Relaxed structures from a DFT study of Ti on Si's site in GeSi3 (P-4m2)

They can include metastable forms and reference structures, such as a clean host or a free molecule. Learned potentials proposed many of the starting structures, and made any amorphous part.

A periodic cell (Ge12Si35Ti), relaxed in r2SCAN:
48
Lattice="-3.8855 -7.7711 -5.4926 3.8855 -7.7711 5.4926 -7.7711 3.8855 5.4926" pbc="T T T"
Ge -3.799 -7.733 -5.305
Si -3.332 -6.147 -3.411
Si -1.969 -9.761 -2.741
Si -5.678 -5.904 -2.677
Si -2.232 -7.722 -1.612
Si -1.98 -3.942 -1.489
Si -1.979 -11.699 -1.406
Si -5.813 -3.941 -1.366
Si -5.884 -7.82 -1.34
Ge -0.17 -7.702 -0.179
Ge -0.056 -3.9 -0.054
Ge -0.041 -11.73 -0.003
Ge -3.944 -7.846 0.049
Ge -7.772 -3.876 0.031
Ge -3.858 -3.904 0
Si -0.023 -9.63 1.322
Si -0.033 -5.848 1.345
Si -7.802 -5.852 1.395
Si -3.89 -5.86 1.385
Si -3.872 -1.992 1.429
Si -0.014 -2.017 1.393
Si -3.897 -9.762 1.457
Si -7.883 -1.943 1.471
Si 1.916 -5.873 2.743
Si -5.84 -5.817 2.716
Si -1.944 -5.84 2.731
Si -5.859 -1.932 2.708
Si -5.854 -9.758 2.786
Si -1.917 -9.78 2.757
Si 1.94 -9.582 2.769
Si -1.932 -1.969 2.777
Si -1.848 -7.797 4.043
Si -5.833 -7.75 4.035
Si -5.891 -3.874 4.048
Si -5.838 -11.687 4.143
Si -1.951 -3.919 4.102
Si -5.851 -0.023 4.09
Si 2.014 -7.711 4.226
Ge -3.796 -7.801 5.407
Ge 0.028 -7.811 5.548
Ge -3.935 -3.905 5.467
Ge -0.006 -3.93 5.538
Ge -3.937 -0.048 5.525
Si 0.105 -5.868 6.944
Si -3.86 -5.835 6.885
Si -3.906 -1.989 6.914
Ti -5.866 -7.961 7.01
Si -1.896 -5.844 8.261

A periodic cell (Ge12Si35Ti, charge +2), relaxed in r2SCAN:
48
Lattice="-3.8855 -7.7711 -5.4926 3.8855 -7.7711 5.4926 -7.7711 3.8855 5.4926" pbc="T T T"
Si -5.848 -5.843 -2.734
Si -1.995 -11.644 -1.414
Si -1.936 -7.851 -1.362
Si -5.836 -7.794 -1.41
Si -5.827 -3.911 -1.394
Si -1.959 -3.909 -1.314
Ge -0.055 -11.669 -0.028
Ge -3.893 -7.753 -0.021
Ge -11.638 -3.902 0.007
Ge -7.766 -3.924 0.001
Ge -3.909 -3.886 0.027
Si -3.88 -9.721 1.395
Si -0.012 -9.725 1.415
Si -7.744 -5.874 1.391
Si -3.88 -5.841 1.417
Si -0.008 -5.832 1.413
Si -3.887 -1.96 1.43
Si -0.02 -1.957 1.409
Si 0.013 -13.687 1.499
Si -7.802 -2.07 1.5
Si -5.821 -9.737 2.749
Si -9.699 -5.803 2.686
Si -1.956 -9.746 2.752
Si 1.936 -9.67 2.8
Si -5.822 -5.838 2.757
Si -1.944 -5.84 2.757
Si -5.821 -1.951 2.762
Si -1.944 -1.964 2.761
Si -5.822 -11.676 4.098
Si -5.834 -7.788 4.078
Si -1.899 -7.8 4.073
Si 1.943 -7.721 4.148
Si -5.817 -3.9 4.085
Si -1.953 -3.907 4.098
Si -5.825 -0.023 4.104
Ge -3.834 -7.824 5.471
Ge -0.007 -7.79 5.531
Ge -7.755 -3.871 5.475
Ge -3.897 -3.925 5.5
Ge -0.021 -3.893 5.505
Ge -7.756 -0.002 5.503
Ge -3.878 -0.042 5.491
Si -3.878 -5.869 6.918
Si -0.009 -5.837 6.906
Si -3.874 -1.975 6.896
Ti -5.823 -8.24 7.21
Si -5.818 -1.941 8.223
Si -1.937 -5.854 8.265

A periodic cell (Ge12Si35Ti, charge -2), relaxed in r2SCAN:
48
Lattice="-3.8855 -7.7711 -5.4926 3.8855 -7.7711 5.4926 -7.7711 3.8855 5.4926" pbc="T T T"
Ge -3.832 -7.709 -5.336
Si -3.494 -6.019 -3.524
Si -5.759 -5.84 -2.705
Si -1.951 -7.548 -1.835
Si -1.951 -3.964 -1.551
Si -1.968 -11.68 -1.419
Si -5.823 -7.79 -1.383
Si -5.859 -3.908 -1.337
Ge -3.776 -7.775 -0.1
Ge -0.111 -7.797 -0.134
Ge -0.025 -11.777 -0.014
Ge -3.884 -11.672 0.029
Ge -3.84 -3.9 -0.03
Ge -0.06 -3.922 -0.045
Ge -7.802 -3.837 0.122
Si -3.856 -9.694 1.387
Si 0.012 -9.69 1.393
Si -7.787 -5.883 1.367
Si -3.884 -5.854 1.36
Si -0.015 -5.89 1.351
Si -3.935 -2 1.437
Si 0 -2.005 1.384
Si -8.21 -2.199 1.929
Si -5.802 -9.752 2.749
Si -1.95 -5.852 2.733
Si 1.936 -5.863 2.736
Si -9.71 -5.84 2.737
Si -5.828 -5.829 2.693
Si -5.937 -1.989 2.747
Si -1.945 -1.952 2.747
Si -1.923 -9.77 2.767
Si 1.958 -9.585 2.829
Si -5.835 -7.757 3.996
Si -5.821 -11.666 4.144
Si -1.915 -7.8 4.086
Si -5.838 -3.921 4.086
Si -1.931 -3.909 4.079
Si -5.837 -0.054 4.101
Si 1.974 -7.706 4.22
Ge -3.848 -7.898 5.483
Ge -3.892 -3.94 5.483
Ge -3.881 -0.072 5.503
Ge -0.009 -7.8 5.566
Si -3.885 -5.837 6.93
Si 0.028 -5.839 6.948
Si -3.871 -2.007 6.904
Ti -5.826 -7.895 6.96
Si -1.938 -5.839 8.298

A periodic cell (Ge12Si35Ti, charge -2, atomic moments summing to 1.1 μB), relaxed in r2SCAN:
48
Lattice="-3.8855 -7.7711 -5.4926 3.8855 -7.7711 5.4926 -7.7711 3.8855 5.4926" pbc="T T T"
Ge -3.836 -7.731 -5.376
Si -3.507 -6.013 -3.626
Si -5.754 -5.848 -2.723
Si -1.946 -7.554 -1.802
Si -1.973 -3.964 -1.5
Si -1.988 -11.67 -1.425
Si -5.823 -7.792 -1.388
Si -5.863 -3.915 -1.347
Ge -3.787 -7.772 -0.101
Ge -0.108 -7.786 -0.118
Ge -0.086 -11.757 0.023
Ge -3.862 -3.888 -0.018
Ge -0.059 -3.917 -0.039
Ge -7.798 -3.859 0.118
Si -3.873 -9.692 1.385
Si -0.015 -9.683 1.396
Si -7.777 -5.883 1.394
Si -3.887 -5.856 1.362
Si -0.01 -5.876 1.353
Si -3.932 -1.983 1.43
Si 0.002 -2 1.379
Si -8.169 -2.152 1.848
Si -5.821 -5.861 2.735
Si -1.947 -5.851 2.731
Si -9.713 -5.832 2.746
Si 1.933 -5.848 2.74
Si -5.925 -1.984 2.746
Si -1.947 -1.953 2.741
Si -1.939 -9.769 2.76
Si -5.809 -9.741 2.773
Si 1.94 -9.642 2.845
Si -5.81 -11.687 4.136
Si -5.823 -7.783 4.085
Si -1.899 -7.803 4.069
Si -5.842 -3.919 4.091
Si -1.952 -3.907 4.084
Si -5.834 -0.058 4.11
Si 1.992 -7.717 4.17
Ge -3.779 -7.872 5.523
Ge 0.016 -7.794 5.535
Ge -3.903 -3.929 5.501
Ge -0.016 -3.901 5.518
Ge -3.876 -0.057 5.509
Ti -5.83 -7.913 6.937
Si -3.858 -5.846 6.917
Si 0.036 -5.845 6.935
Si -3.873 -1.989 6.912
Si -1.921 -5.861 8.286

A periodic cell (Ge12Si35Ti, charge -4), relaxed in r2SCAN:
48
Lattice="-3.8855 -7.7711 -5.4926 3.8855 -7.7711 5.4926 -7.7711 3.8855 5.4926" pbc="T T T"
Ge -3.824 -7.678 -5.338
Si -3.451 -6.015 -3.525
Si -1.964 -9.671 -2.768
Si -5.73 -5.847 -2.685
Si -1.941 -7.468 -1.856
Si -1.964 -4.045 -1.562
Si -1.965 -11.643 -1.437
Si -5.807 -7.8 -1.369
Si -5.87 -3.903 -1.35
Ge -3.746 -7.782 -0.093
Ge -0.13 -7.815 -0.133
Ge -0.029 -11.883 -0.037
Ge -3.838 -3.9 -0.037
Ge -0.064 -3.927 -0.048
Ge -7.803 -3.818 0.131
Si -0.012 -5.902 1.348
Si -3.882 -9.709 1.382
Si 0.004 -9.695 1.416
Si -7.782 -5.858 1.4
Si -3.891 -5.854 1.359
Si -3.952 -1.98 1.431
Si -0.033 -1.995 1.366
Si -8.247 -2.171 1.93
Si -1.936 -9.777 2.747
Si -1.946 -5.858 2.726
Si -5.814 -5.843 2.732
Si 1.93 -5.845 2.744
Si -5.957 -1.977 2.75
Si -5.801 -9.747 2.764
Si -1.965 -1.961 2.757
Si 1.914 -9.641 2.856
Si -5.806 -7.788 4.035
Si -5.82 -11.659 4.145
Si -1.9 -7.814 4.055
Si -5.854 -3.918 4.084
Si -1.951 -3.919 4.098
Si -5.834 -0.047 4.092
Si 2.02 -7.726 4.181
Ge -3.786 -7.871 5.538
Ge 0.021 -7.799 5.526
Ge -3.915 -3.928 5.51
Ge 0.005 -3.912 5.523
Ge -3.879 -0.042 5.511
Ti -5.857 -7.884 6.906
Si 0.054 -5.858 6.949
Si -3.882 -5.843 6.917
Si -3.871 -1.977 6.918
Si -1.927 -5.843 8.281

A periodic cell (Ge12Si35Ti, charge -4, atomic moments summing to 0.9 μB), relaxed in r2SCAN:
48
Lattice="-3.8855 -7.7711 -5.4926 3.8855 -7.7711 5.4926 -7.7711 3.8855 5.4926" pbc="T T T"
Ge -3.85 -7.707 -5.351
Si -3.471 -6.054 -3.542
Si -5.733 -5.848 -2.704
Si -1.945 -7.492 -1.872
Si -1.95 -3.983 -1.54
Si -1.977 -11.652 -1.443
Si -5.804 -7.789 -1.369
Si -5.864 -3.906 -1.356
Ge -3.746 -7.784 -0.084
Ge -0.117 -7.808 -0.123
Ge -0.063 -11.802 -0.024
Ge -3.881 -11.671 0.034
Ge -3.847 -3.895 -0.031
Ge -0.062 -3.929 -0.04
Ge -7.795 -3.827 0.126
Si -3.886 -9.7 1.405
Si -0.012 -9.707 1.369
Si -7.783 -5.862 1.374
Si -3.894 -5.851 1.365
Si -0.015 -5.892 1.354
Si -3.946 -1.988 1.434
Si -0.015 -2.001 1.375
Si -8.216 -2.181 1.926
Si -1.926 -9.771 2.746
Si -9.716 -5.798 2.721
Si -5.828 -5.838 2.721
Si -1.946 -5.849 2.731
Si 1.924 -5.846 2.736
Si -5.813 -9.758 2.785
Si 1.942 -9.642 2.848
Si -5.943 -1.988 2.758
Si -1.954 -1.955 2.756
Si -5.825 -7.768 4.032
Si -1.911 -7.805 4.063
Si -5.844 -3.92 4.098
Si -1.945 -3.91 4.097
Si -5.836 -0.052 4.104
Si -5.824 -11.679 4.159
Si 1.988 -7.726 4.158
Ge -3.804 -7.865 5.502
Ge 0.013 -7.796 5.54
Ge -3.904 -3.936 5.515
Ge -3.873 -0.059 5.514
Ti -5.837 -7.912 6.912
Si -3.866 -5.846 6.939
Si 0.053 -5.837 6.938
Si -3.872 -1.995 6.921
Si -1.915 -5.844 8.291

A periodic cell (Ge12Si35Ti, charge -3, atomic moments summing to 0.6 μB), relaxed in r2SCAN:
48
Lattice="-3.8855 -7.7711 -5.4926 3.8855 -7.7711 5.4926 -7.7711 3.8855 5.4926" pbc="T T T"
Ge -3.833 -7.713 -5.348
Si -3.485 -6.04 -3.536
Si -5.749 -5.848 -2.71
Si -1.952 -7.532 -1.86
Si -1.961 -3.975 -1.533
Si -1.971 -11.665 -1.425
Si -5.817 -7.792 -1.379
Si -5.864 -3.911 -1.347
Ge -3.767 -7.775 -0.096
Ge -0.125 -7.799 -0.127
Ge -0.044 -11.76 -0.009
Ge -3.888 -11.669 0.028
Ge -3.848 -3.895 -0.03
Ge -0.062 -3.925 -0.042
Ge -7.796 -3.831 0.127
Si -3.874 -9.694 1.394
Si -0.006 -9.684 1.409
Si -7.783 -5.872 1.378
Si -0.005 -5.889 1.351
Si -3.889 -5.848 1.364
Si -3.943 -1.991 1.432
Si -0.006 -2.005 1.375
Si -8.213 -2.189 1.931
Si -1.943 -5.851 2.729
Si 1.938 -5.854 2.743
Si -9.718 -5.83 2.732
Si -5.823 -5.836 2.712
Si -1.95 -1.951 2.742
Si -1.934 -9.771 2.761
Si -5.805 -9.742 2.766
Si 1.941 -9.644 2.841
Si -5.94 -1.989 2.753
Si -5.824 -7.759 4.03
Si -5.813 -11.671 4.142
Si -1.913 -7.803 4.071
Si -5.846 -3.918 4.096
Si -1.944 -3.907 4.084
Si -5.835 -0.053 4.103
Si 1.998 -7.724 4.181
Ge -3.809 -7.864 5.502
Ge 0.012 -7.798 5.539
Ge -3.903 -3.935 5.503
Ge -3.876 -0.058 5.51
Ti -5.837 -7.931 6.922
Si -3.87 -5.845 6.923
Si 0.037 -5.846 6.94
Si -3.869 -1.994 6.91
Si -1.927 -5.845 8.289

A periodic cell (Ge12Si35Ti, charge -1, atomic moments summing to 0.6 μB), relaxed in r2SCAN:
48
Lattice="-3.8855 -7.7711 -5.4926 3.8855 -7.7711 5.4926 -7.7711 3.8855 5.4926" pbc="T T T"
Ge -3.814 -7.719 -5.319
Si -3.367 -6.093 -3.453
Si -1.97 -9.743 -2.751
Si -5.699 -5.892 -2.702
Si -2.156 -7.667 -1.662
Si -1.986 -3.943 -1.517
Si -1.988 -11.683 -1.423
Si -5.873 -7.814 -1.36
Si -5.823 -3.937 -1.377
Ge -0.149 -7.731 -0.163
Ge -0.071 -3.901 -0.056
Ge -0.067 -11.755 -0.008
Ge -3.902 -7.83 -0.001
Ge -7.774 -3.883 0.034
Ge -3.859 -3.899 -0.01
Si -0.011 -9.65 1.339
Si -0.032 -5.854 1.34
Si -3.888 -9.745 1.431
Si -7.801 -5.869 1.384
Si -3.897 -5.859 1.373
Si -3.891 -1.99 1.43
Si -0.011 -2.005 1.38
Si -7.956 -2.015 1.554
Si 1.915 -5.864 2.738
Si -5.842 -5.843 2.714
Si -1.954 -5.846 2.726
Si -5.88 -1.962 2.712
Si -5.844 -9.767 2.773
Si -1.918 -9.77 2.756
Si 1.942 -9.562 2.795
Si -1.935 -1.968 2.763
Si -5.854 -7.778 4.033
Si -5.839 -11.695 4.137
Si -1.888 -7.793 4.064
Si -5.876 -3.901 4.055
Si -1.953 -3.92 4.091
Si -5.858 -0.044 4.091
Si 1.993 -7.7 4.224
Ge -3.821 -7.864 5.45
Ge -3.928 -3.928 5.47
Ge -0.012 -3.922 5.527
Ge -3.93 -0.062 5.515
Ge 0.007 -7.804 5.551
Si 0.075 -5.859 6.944
Si -3.881 -5.837 6.909
Si -3.903 -2.004 6.907
Ti -5.887 -7.902 6.996
Si -1.918 -5.854 8.27

A periodic cell (Ge12Si35Ti, charge +1, atomic moments summing to 0.6 μB), relaxed in r2SCAN:
48
Lattice="-3.8855 -7.7711 -5.4926 3.8855 -7.7711 5.4926 -7.7711 3.8855 5.4926" pbc="T T T"
Ge -3.788 -7.741 -5.324
Si -3.323 -6.152 -3.379
Si -1.97 -9.771 -2.753
Si -5.675 -5.913 -2.679
Si -2.222 -7.737 -1.592
Si -1.987 -3.919 -1.473
Si -1.992 -11.705 -1.404
Si -5.812 -3.944 -1.371
Si -5.886 -7.822 -1.331
Ge -0.158 -7.697 -0.177
Ge -0.049 -3.901 -0.069
Ge -0.048 -11.707 -0.023
Ge -3.945 -7.84 0.048
Ge -7.766 -3.881 0.017
Ge -3.865 -3.899 -0.006
Si -0.022 -9.632 1.335
Si -3.896 -5.852 1.391
Si -7.804 -5.849 1.394
Si -0.036 -5.843 1.363
Si -3.871 -1.983 1.432
Si -0.023 -2.015 1.407
Si -3.894 -9.76 1.457
Si -7.872 -1.949 1.464
Si 1.918 -5.877 2.737
Si -5.847 -5.81 2.711
Si -1.952 -5.839 2.733
Si -5.854 -1.935 2.705
Si -5.848 -9.752 2.78
Si -1.92 -9.782 2.752
Si 1.937 -9.588 2.767
Si -1.94 -1.974 2.783
Si -1.847 -7.801 4.04
Si -5.833 -7.74 4.033
Si -5.829 -11.684 4.136
Si -5.887 -3.872 4.055
Si -1.958 -3.925 4.113
Si -5.845 -0.022 4.093
Si 2.008 -7.713 4.234
Ge -3.791 -7.794 5.397
Ge 0.021 -7.805 5.546
Ge -3.939 -3.902 5.472
Ge -0.013 -3.926 5.535
Ge -3.938 -0.05 5.525
Si 0.107 -5.862 6.948
Si -3.862 -5.839 6.891
Si -3.904 -1.988 6.921
Ti -5.861 -7.995 6.982
Si -1.896 -5.849 8.255

A periodic cell (Ge12Si35Ti), relaxed in r2SCAN:
48
Lattice="-3.8855 -7.7711 -5.4926 3.8855 -7.7711 5.4926 -7.7711 3.8855 5.4926" pbc="T T T"
Si -5.755 -5.813 -2.808
Si -2.046 -5.815 -2.81
Si -1.928 -9.749 -2.724
Si -1.952 -7.757 -1.457
Si -1.876 -11.76 -1.408
Si -5.833 -7.737 -1.429
Si -5.931 -3.881 -1.322
Si -1.859 -3.902 -1.337
Ge -3.879 -7.79 -0.034
Ge -7.879 -3.892 0.045
Ge -3.898 -3.899 0.046
Ge -0.003 -12.383 0.06
Si -3.846 -9.752 1.333
Si 0.001 -9.719 1.373
Si -7.782 -5.87 1.397
Si -3.911 -5.879 1.411
Si -0.014 -5.828 1.382
Si -7.811 -1.93 1.426
Si -3.876 -1.926 1.395
Si 0.031 -1.74 1.37
Ti -0.034 -11.841 2.559
Si -5.778 -9.771 2.674
Si -1.949 -5.837 2.735
Si -5.838 -1.984 2.732
Si -1.913 -1.911 2.72
Si -1.955 -9.699 2.773
Si -5.866 -5.914 2.774
Si -5.848 -11.706 4.01
Si -5.896 -7.906 4.096
Si -1.946 -7.767 4.105
Si 1.968 -7.791 4.06
Si -5.814 -3.94 4.064
Si -1.922 -3.879 4.051
Si -5.818 -0.029 4.058
Ge -7.751 -11.333 5.416
Ge -7.783 -3.873 5.43
Ge 0.038 -3.928 5.437
Ge -3.921 -7.802 5.465
Ge 0.026 -7.771 5.468
Ge -3.869 -3.906 5.462
Ge -3.879 -0.032 5.477
Ge -7.7 0.092 5.546
Si -3.894 -5.862 6.857
Si 0.031 -5.836 6.88
Si -3.877 -1.976 6.869
Si -1.933 -5.881 8.185
Si -5.846 -1.989 8.184
Si -5.816 -5.845 8.255

A periodic cell (Ge12Si35Ti, atomic moments summing to 1.2 μB), relaxed in r2SCAN:
48
Lattice="-3.8855 -7.7711 -5.4926 3.8855 -7.7711 5.4926 -7.7711 3.8855 5.4926" pbc="T T T"
Si -5.778 -5.873 -2.816
Si -2.011 -5.872 -2.824
Si -1.925 -11.696 -1.428
Si -5.842 -7.771 -1.414
Si -1.951 -7.772 -1.443
Si -1.875 -3.948 -1.39
Si -5.911 -3.929 -1.33
Ge -3.882 -7.802 -0.027
Ge -7.849 -3.88 0.031
Ge -3.88 -3.915 0.031
Si 0.015 -9.676 1.344
Si -3.866 -9.752 1.362
Si -7.778 -5.857 1.385
Si -3.88 -5.873 1.386
Si -0.002 -5.833 1.395
Si -3.867 -1.951 1.392
Si -7.793 -1.939 1.427
Si 0.015 -1.864 1.414
Ti -0.051 -11.926 2.524
Si -5.807 -9.735 2.709
Si -1.942 -9.742 2.749
Si -5.832 -5.857 2.724
Si -1.943 -5.857 2.741
Si -5.825 -1.961 2.731
Si -1.928 -1.949 2.748
Si -9.7 -5.845 2.754
Si -5.852 -11.67 4.049
Si -5.849 -7.801 4.061
Si -1.942 -7.801 4.091
Si 1.957 -7.792 4.093
Si -5.812 -3.913 4.059
Si -1.932 -3.908 4.071
Si -5.819 -0.008 4.066
Ge -7.781 -3.848 5.425
Ge -7.756 -11.547 5.493
Ge -7.775 -8.027 5.481
Ge -3.904 -7.805 5.473
Ge 0.007 -7.795 5.477
Ge -3.877 -3.903 5.474
Ge 0.019 -3.928 5.465
Ge -7.729 0.046 5.517
Ge -3.888 -0.031 5.486
Si -3.888 -5.856 6.86
Si 0.017 -5.855 6.885
Si -3.886 -1.972 6.882
Si -5.81 -5.855 8.228
Si -1.944 -5.849 8.205
Si -5.836 -1.978 8.22

A periodic cell (Ge12Si35Ti, charge +2), relaxed in r2SCAN:
48
Lattice="-3.8855 -7.7711 -5.4926 3.8855 -7.7711 5.4926 -7.7711 3.8855 5.4926" pbc="T T T"
Si -5.829 -5.929 -2.81
Si -1.942 -11.664 -1.413
Si -5.843 -7.807 -1.399
Si -1.953 -7.781 -1.418
Si -5.889 -3.921 -1.371
Si -1.885 -3.892 -1.387
Ge -3.888 -7.791 -0.018
Ge -7.82 -3.904 0.039
Ge -3.877 -3.895 0.004
Si -3.878 -9.74 1.365
Si 0.014 -9.687 1.375
Si -7.761 -5.865 1.393
Si -3.876 -5.855 1.375
Si -0.004 -5.843 1.417
Si -7.769 -1.93 1.405
Si -3.882 -1.946 1.394
Si 0.001 -1.903 1.454
Ti -0.045 -12.086 2.436
Si -5.817 -9.712 2.708
Si -1.948 -9.745 2.737
Si -1.949 -5.856 2.738
Si -9.686 -5.836 2.746
Si -5.816 -5.832 2.716
Si -9.742 -2.006 2.675
Si -5.828 -1.961 2.737
Si -1.953 -1.976 2.753
Si -5.809 -7.775 4.047
Si -5.823 -11.633 4.068
Si -1.942 -7.797 4.085
Si 1.909 -7.745 4.11
Si -5.806 -3.906 4.065
Si -1.945 -3.922 4.08
Si -5.807 -0.004 4.068
Ge -7.743 -7.921 5.422
Ge -7.768 -3.855 5.429
Ge -3.892 -7.789 5.474
Ge -0.024 -7.783 5.501
Ge -3.882 -3.899 5.481
Ge 0.003 -3.906 5.469
Ge -7.713 0.011 5.505
Ge -3.886 -0.03 5.496
Si -3.886 -5.841 6.869
Si -0.018 -5.82 6.891
Si -3.887 -1.969 6.882
Si -5.801 -5.843 8.242
Si -1.967 -5.839 8.23
Si -5.819 -1.943 8.229
Ge -3.885 -3.942 10.923

A periodic cell (Ge12Si35Ti, charge -2), relaxed in r2SCAN:
48
Lattice="-3.8855 -7.7711 -5.4926 3.8855 -7.7711 5.4926 -7.7711 3.8855 5.4926" pbc="T T T"
Si -2.099 -5.856 -2.898
Si -5.704 -5.787 -2.84
Si -1.939 -9.753 -2.717
Si -1.948 -7.738 -1.482
Si -1.892 -11.75 -1.4
Si -5.819 -7.716 -1.445
Si -1.897 -3.951 -1.414
Si -5.917 -3.92 -1.33
Ge -3.864 -7.795 -0.03
Ge -7.862 -3.879 0.023
Ge 0.012 -3.813 0.02
Ge -0.047 -12.31 0.14
Ge -3.894 -3.931 0.065
Si -3.861 -9.754 1.359
Si 0.01 -9.697 1.35
Si -7.787 -5.857 1.394
Si -3.906 -5.887 1.413
Si 0.003 -5.824 1.376
Si -7.832 -1.937 1.433
Si -3.887 -1.945 1.389
Si 0.021 -1.8 1.372
Ti -0.012 -11.759 2.621
Si -5.804 -9.756 2.692
Si -1.939 -5.846 2.729
Si -5.849 -1.976 2.724
Si -1.923 -1.911 2.716
Si -1.942 -9.723 2.76
Si -5.856 -5.924 2.766
Si -5.868 -11.698 4.022
Si -1.916 -3.876 4.03
Si -5.922 -7.887 4.12
Si -1.943 -7.79 4.094
Si 2.021 -7.799 4.091
Si -5.814 -3.939 4.051
Si -5.831 -0.028 4.067
Ge -7.786 -3.861 5.426
Ge -7.708 -11.32 5.524
Ge -3.914 -7.802 5.47
Ge 0.038 -7.789 5.467
Ge -3.859 -3.917 5.455
Ge 0.021 -3.929 5.45
Ge -3.874 -0.023 5.465
Si -3.885 -5.86 6.866
Si 0.056 -5.854 6.884
Si -3.882 -1.974 6.856
Si -1.914 -5.874 8.192
Si -5.805 -5.818 8.239
Si -5.833 -1.992 8.201

A periodic cell (Ge12Si35Ti, charge -2, atomic moments summing to 1.1 μB), relaxed in r2SCAN:
48
Lattice="-3.8855 -7.7711 -5.4926 3.8855 -7.7711 5.4926 -7.7711 3.8855 5.4926" pbc="T T T"
Si -5.746 -5.832 -2.82
Si -2.057 -5.823 -2.834
Si -1.932 -9.747 -2.714
Si -1.951 -7.744 -1.471
Si -1.875 -11.747 -1.404
Si -5.836 -7.739 -1.45
Si -5.932 -3.959 -1.362
Si -1.869 -3.943 -1.371
Ge -3.882 -7.806 -0.04
Ge -7.845 -3.866 0.026
Ge -3.89 -3.919 0.039
Ge 0.031 -3.798 0.048
Ge -0.007 -12.299 0.111
Si -3.857 -9.759 1.346
Si -0.01 -9.678 1.358
Si -7.786 -5.854 1.389
Si -3.903 -5.885 1.397
Si -0.004 -5.828 1.376
Si -7.821 -1.929 1.439
Si -3.873 -1.939 1.383
Si 0.037 -1.757 1.364
Ti -0.017 -11.764 2.598
Si -5.79 -9.761 2.689
Si -1.946 -5.854 2.735
Si -5.832 -1.968 2.724
Si -1.909 -1.923 2.719
Si -1.954 -9.714 2.763
Si 1.944 -9.731 2.756
Si -5.855 -5.91 2.759
Si -5.861 -11.701 4.027
Si -1.921 -3.89 4.041
Si -5.904 -7.879 4.105
Si -1.948 -7.793 4.099
Si 2.005 -7.806 4.068
Si -5.817 -3.929 4.053
Si -5.828 -0.022 4.069
Ge -7.786 -3.865 5.43
Ge 0.033 -3.943 5.45
Ge -7.736 -11.323 5.478
Ge -3.916 -7.798 5.475
Ge 0.036 -7.784 5.452
Ge -3.869 -3.912 5.462
Ge -3.877 -0.03 5.474
Si -3.903 -5.857 6.873
Si 0.038 -5.865 6.891
Si -3.885 -1.977 6.874
Si -1.93 -5.871 8.188
Si -5.848 -1.992 8.205

A periodic cell (Ge12Si35Ti, charge -4), relaxed in r2SCAN:
48
Lattice="-3.8855 -7.7711 -5.4926 3.8855 -7.7711 5.4926 -7.7711 3.8855 5.4926" pbc="T T T"
Si -5.676 -5.862 -2.853
Si -2.111 -5.829 -2.879
Si -1.951 -9.742 -2.717
Si -5.815 -7.73 -1.456
Si -1.965 -7.728 -1.495
Si -1.876 -11.73 -1.401
Si -5.886 -3.999 -1.366
Si -1.893 -3.924 -1.423
Ge -3.868 -7.814 -0.028
Ge -7.826 -3.864 -0.005
Ge 0.001 -3.847 0.035
Ge 0.031 -15.212 0.068
Ge -3.861 -3.953 0.068
Ge -0.027 -12.315 0.154
Si -0.001 -9.697 1.338
Si 0.018 -1.803 1.346
Si -3.858 -9.757 1.37
Si -3.902 -5.901 1.407
Si -0.001 -5.878 1.379
Si -7.789 -5.845 1.386
Si -3.879 -1.951 1.381
Si -7.842 -1.932 1.433
Ti -0.008 -11.733 2.636
Si -5.81 -9.734 2.699
Si -1.942 -5.86 2.738
Si -5.84 -1.943 2.718
Si -1.913 -1.918 2.722
Si -1.931 -9.712 2.769
Si -5.846 -5.907 2.758
Si -5.89 -11.671 4.034
Si -5.817 -3.914 4.033
Si -1.915 -3.881 4.015
Si -5.926 -7.852 4.122
Si -1.946 -7.795 4.094
Si 2.01 -7.789 4.088
Si -5.834 -0.01 4.066
Ge -7.789 -3.903 5.412
Ge -3.861 -3.916 5.449
Ge -3.912 -7.793 5.48
Ge 0.028 -7.789 5.47
Ge 0.026 -3.937 5.459
Ge -3.87 -0.018 5.463
Si 0.057 -5.869 6.906
Si -3.9 -5.84 6.872
Si -3.893 -1.969 6.857
Si -5.816 -5.813 8.244
Si -1.928 -5.844 8.201
Si -5.84 -1.988 8.218

A periodic cell (Ge12Si35Ti, charge -4, atomic moments summing to 0.8 μB), relaxed in r2SCAN:
48
Lattice="-3.8855 -7.7711 -5.4926 3.8855 -7.7711 5.4926 -7.7711 3.8855 5.4926" pbc="T T T"
Si -2.104 -5.853 -2.877
Si -5.691 -5.81 -2.863
Si -1.952 -9.762 -2.712
Si -5.816 -7.72 -1.471
Si -1.947 -7.743 -1.487
Si -1.895 -11.74 -1.392
Si -5.951 -3.942 -1.401
Si -1.875 -3.926 -1.419
Ge -3.867 -7.803 -0.035
Ge -7.832 -3.883 0.04
Ge -3.893 -3.927 0.021
Ge 0.023 -3.85 0.039
Ge 0.034 -15.2 0.098
Ge -0.035 -12.282 0.131
Si 0.017 -9.689 1.342
Si -3.875 -9.76 1.363
Si -7.796 -5.856 1.413
Si -3.906 -5.876 1.382
Si 0.006 -5.874 1.385
Si -3.883 -1.952 1.372
Si -7.835 -1.943 1.444
Si 0.02 -1.824 1.352
Ti 0.006 -11.737 2.625
Si -5.812 -9.745 2.717
Si -1.946 -5.86 2.722
Si -5.831 -1.952 2.718
Si -1.919 -1.921 2.711
Si -1.951 -9.742 2.755
Si -5.839 -5.898 2.754
Si -5.822 -3.916 4.03
Si -1.925 -3.882 4.022
Si -5.882 -11.676 4.068
Si -5.924 -7.842 4.117
Si -1.945 -7.802 4.08
Si 2.026 -7.795 4.094
Si -5.819 -0.014 4.062
Ge -7.781 -3.898 5.426
Ge -3.909 -7.803 5.48
Ge 0.035 -7.787 5.458
Ge -3.869 -3.919 5.452
Ge 0.012 -3.938 5.461
Ge -3.858 -0.023 5.466
Si -3.89 -5.857 6.876
Si 0.045 -5.86 6.905
Si -3.883 -1.972 6.862
Si -5.804 -5.816 8.246
Si -1.923 -5.847 8.216
Si -5.829 -1.995 8.219
